Relaxed structures: R-3m RbSmSe2(10-14) on P42/mnm TiO2(100)

2 cells of RbSmSe2(10-14) on 6 of TiO2(100), with [1-210] along [001]; the film is strained by +3.4% and −1.7% in the plane and +0.0% along its normal. The learned potential PET-MAD placed the film on the substrate, for up to three pairs of terminations. DFT then relaxed up to 6 Å on each side of the interface, with the rest of the substrate held and the rest of the film rigid, and the same atoms of each slab alone.

The interface (96 O, 12 Rb, 24 Se, 12 Sm and 48 Ti atoms), relaxed in r2SCAN+rVV10:
192
Lattice="8.8722 0 0 0 9.175 0 0 0 50.4" pbc="T T F"
O 2.956 1.715 7.26
O 5.913 1.715 7.26
O 8.87 1.715 7.26
O 2.956 6.302 7.26
O 5.913 6.302 7.26
O 8.87 6.302 7.26
Ti 1.475 2.211 8.235
Ti 4.433 2.211 8.235
Ti 7.39 2.211 8.235
Ti 1.475 6.798 8.235
Ti 4.433 6.798 8.235
Ti 7.39 6.798 8.235
O 0.003 3.413 9.017
O 2.96 3.413 9.017
O 5.918 3.413 9.017
O 0.003 8 9.017
O 2.96 8 9.017
O 5.918 8 9.017
O 1.48 1.005 9.604
O 4.437 1.005 9.604
O 7.394 1.005 9.604
O 1.48 5.592 9.604
O 4.437 5.592 9.604
O 7.394 5.592 9.604
Ti 2.948 4.555 10.477
Ti 5.905 4.555 10.477
Ti 8.863 4.555 10.477
Ti 2.948 9.142 10.477
Ti 5.905 9.142 10.477
Ti 8.863 9.142 10.477
O 1.478 3.74 11.372
O 4.436 3.74 11.372
O 7.393 3.74 11.372
O 1.478 8.327 11.372
O 4.436 8.327 11.372
O 7.393 8.327 11.372
O 0.001 1.45 11.886
O 2.958 1.45 11.886
O 5.915 1.45 11.886
O 0.001 6.037 11.886
O 2.958 6.037 11.886
O 5.915 6.037 11.886
Ti 1.479 2.294 12.79
Ti 4.436 2.294 12.79
Ti 7.394 2.294 12.79
Ti 1.479 6.881 12.79
Ti 4.436 6.881 12.79
Ti 7.394 6.881 12.79
O 0 3.192 13.688
O 2.957 3.192 13.688
O 5.915 3.192 13.688
O 0 7.779 13.688
O 2.957 7.779 13.688
O 5.915 7.779 13.688
O 1.479 0.898 14.186
O 4.436 0.898 14.186
O 7.394 0.898 14.186
O 1.479 5.485 14.186
O 4.436 5.485 14.186
O 7.394 5.485 14.186
Ti 0 0 15.084
Ti 2.957 0 15.084
Ti 5.915 0 15.084
Ti 0 4.588 15.084
Ti 2.957 4.588 15.084
Ti 5.915 4.588 15.084
O 1.479 3.689 15.982
O 4.436 3.689 15.982
O 7.394 3.689 15.982
O 1.479 8.277 15.982
O 4.436 8.277 15.982
O 7.394 8.277 15.982
O 0 1.396 16.48
O 2.957 1.396 16.48
O 5.915 1.396 16.48
O 0 5.983 16.48
O 2.957 5.983 16.48
O 5.915 5.983 16.48
Ti 1.479 2.294 17.378
Ti 4.436 2.294 17.378
Ti 7.394 2.294 17.378
Ti 1.479 6.881 17.378
Ti 4.436 6.881 17.378
Ti 7.394 6.881 17.378
O 0 3.192 18.276
O 2.957 3.192 18.276
O 5.915 3.192 18.276
O 0 7.779 18.276
O 2.957 7.779 18.276
O 5.915 7.779 18.276
O 1.479 0.898 18.774
O 4.436 0.898 18.774
O 7.394 0.898 18.774
O 1.479 5.485 18.774
O 4.436 5.485 18.774
O 7.394 5.485 18.774
Ti 0 0 19.672
Ti 2.957 0 19.672
Ti 5.915 0 19.672
Ti 0 4.588 19.672
Ti 2.957 4.588 19.672
Ti 5.915 4.588 19.672
O 4.435 3.71 20.537
O 7.395 3.709 20.534
O 1.48 3.734 20.557
O 1.48 8.305 20.578
O 4.427 8.273 20.555
O 7.403 8.274 20.557
O 0.022 1.425 21.092
O 2.937 1.429 21.093
O 5.914 1.364 21.111
O 0.014 6.001 21.128
O 2.943 6 21.127
O 5.918 5.971 21.109
Ti 4.383 2.272 21.882
Ti 7.497 2.303 21.915
Ti 4.426 6.825 21.959
Ti 7.406 6.828 21.962
Ti 1.479 6.823 22.065
Ti 1.491 2.428 22.151
O 5.918 3.288 22.696
O 5.914 7.893 22.737
O 2.97 3.336 22.834
O 8.864 3.326 22.823
O 2.977 7.896 22.886
O 8.857 7.899 22.891
O 4.377 1.117 23.436
O 7.457 1.115 23.446
O 1.482 1.069 23.519
O 1.476 5.732 23.531
O 4.45 5.679 23.454
O 7.385 5.688 23.464
Ti 5.917 0.041 23.95
Ti 5.917 4.433 24.049
Ti 2.995 9.11 24.234
Ti 8.838 9.106 24.248
Ti 3.025 4.61 24.467
Ti 8.802 4.668 24.533
O 4.508 3.7 25.018
O 7.328 3.71 25.022
O 1.479 3.849 25.131
O 7.242 8.541 25.125
O 4.59 8.556 25.13
O 1.488 8.53 25.247
Se 3.573 5.933 26.823
Se 8.319 5.934 26.805
Sm 5.903 7.965 27.07
Rb 5.937 3.248 27.421
Sm 1.516 7.9 27.493
Se 3.698 0.683 27.724
Se 8.179 0.669 27.712
Rb 1.51 3.191 27.673
Se 5.938 7.658 30.118
Se 1.503 7.661 30.38
Rb 3.731 5.039 30.474
Rb 8.15 5.037 30.481
Sm 3.752 0.461 30.585
Sm 8.128 0.461 30.573
Se 1.504 2.403 30.823
Se 5.941 2.427 30.772
Se 3.723 0.494 33.508
Se 8.159 0.494 33.508
Sm 1.503 2.36 33.701
Sm 5.939 2.36 33.701
Rb 1.503 6.951 33.705
Rb 5.939 6.951 33.705
Se 3.72 4.23 33.901
Se 8.156 4.23 33.901
Se 1.505 2.433 36.656
Se 5.941 2.433 36.656
Sm 3.721 4.298 36.849
Sm 8.158 4.298 36.849
Rb 3.721 8.889 36.853
Rb 8.157 8.889 36.853
Se 1.502 6.169 37.049
Se 5.938 6.169 37.049
Se 3.722 4.234 39.741
Se 8.158 4.234 39.741
Sm 1.503 6.107 39.946
Sm 5.939 6.107 39.946
Rb 1.504 1.609 39.961
Rb 5.94 1.609 39.961
Se 3.718 8.074 40.047
Se 8.154 8.074 40.047
Se 1.502 6.183 42.802
Se 5.938 6.183 42.802
Sm 3.718 8.154 42.78
Sm 8.154 8.154 42.78
Se 1.5 0.719 43.249
Se 5.936 0.719 43.249
Rb 3.724 3.487 43.243
Rb 8.16 3.487 43.243

The strained slab of R-3m RbSmSe2(10-14) alone (12 Rb, 24 Se and 12 Sm atoms), relaxed in r2SCAN+rVV10:
48
Lattice="8.8722 0 0 0 9.175 0 0 0 30.24" pbc="T T F"
Rb 1.501 3.084 7.076
Rb 5.937 3.084 7.078
Se 3.719 5.787 7.093
Se 8.155 5.787 7.093
Se 3.719 0.427 7.488
Se 8.155 0.427 7.488
Sm 1.5 7.593 7.525
Sm 5.937 7.593 7.525
Se 1.501 7.673 10.314
Se 5.937 7.673 10.314
Sm 3.719 0.509 10.399
Sm 8.155 0.509 10.399
Rb 3.718 5.008 10.413
Rb 8.156 5.009 10.414
Se 1.501 2.423 10.587
Se 5.937 2.423 10.587
Se 3.72 0.463 13.352
Se 8.156 0.463 13.352
Sm 1.5 2.328 13.545
Sm 5.936 2.328 13.545
Rb 1.5 6.919 13.549
Rb 5.936 6.919 13.549
Se 3.717 4.198 13.745
Se 8.153 4.198 13.745
Se 1.502 2.401 16.5
Se 5.938 2.401 16.5
Sm 3.718 4.266 16.693
Sm 8.155 4.266 16.693
Rb 3.718 8.857 16.697
Rb 8.154 8.857 16.697
Se 1.499 6.137 16.893
Se 5.935 6.137 16.893
Se 3.719 4.202 19.584
Se 8.155 4.202 19.584
Rb 1.501 1.577 19.805
Rb 5.937 1.577 19.805
Sm 1.5 6.075 19.79
Sm 5.936 6.075 19.79
Se 3.715 8.042 19.89
Se 8.151 8.042 19.89
Se 1.499 6.151 22.646
Se 5.935 6.151 22.646
Sm 3.715 8.122 22.624
Sm 8.151 8.122 22.624
Se 1.497 0.687 23.093
Se 5.933 0.687 23.093
Rb 3.721 3.455 23.087
Rb 8.157 3.455 23.087
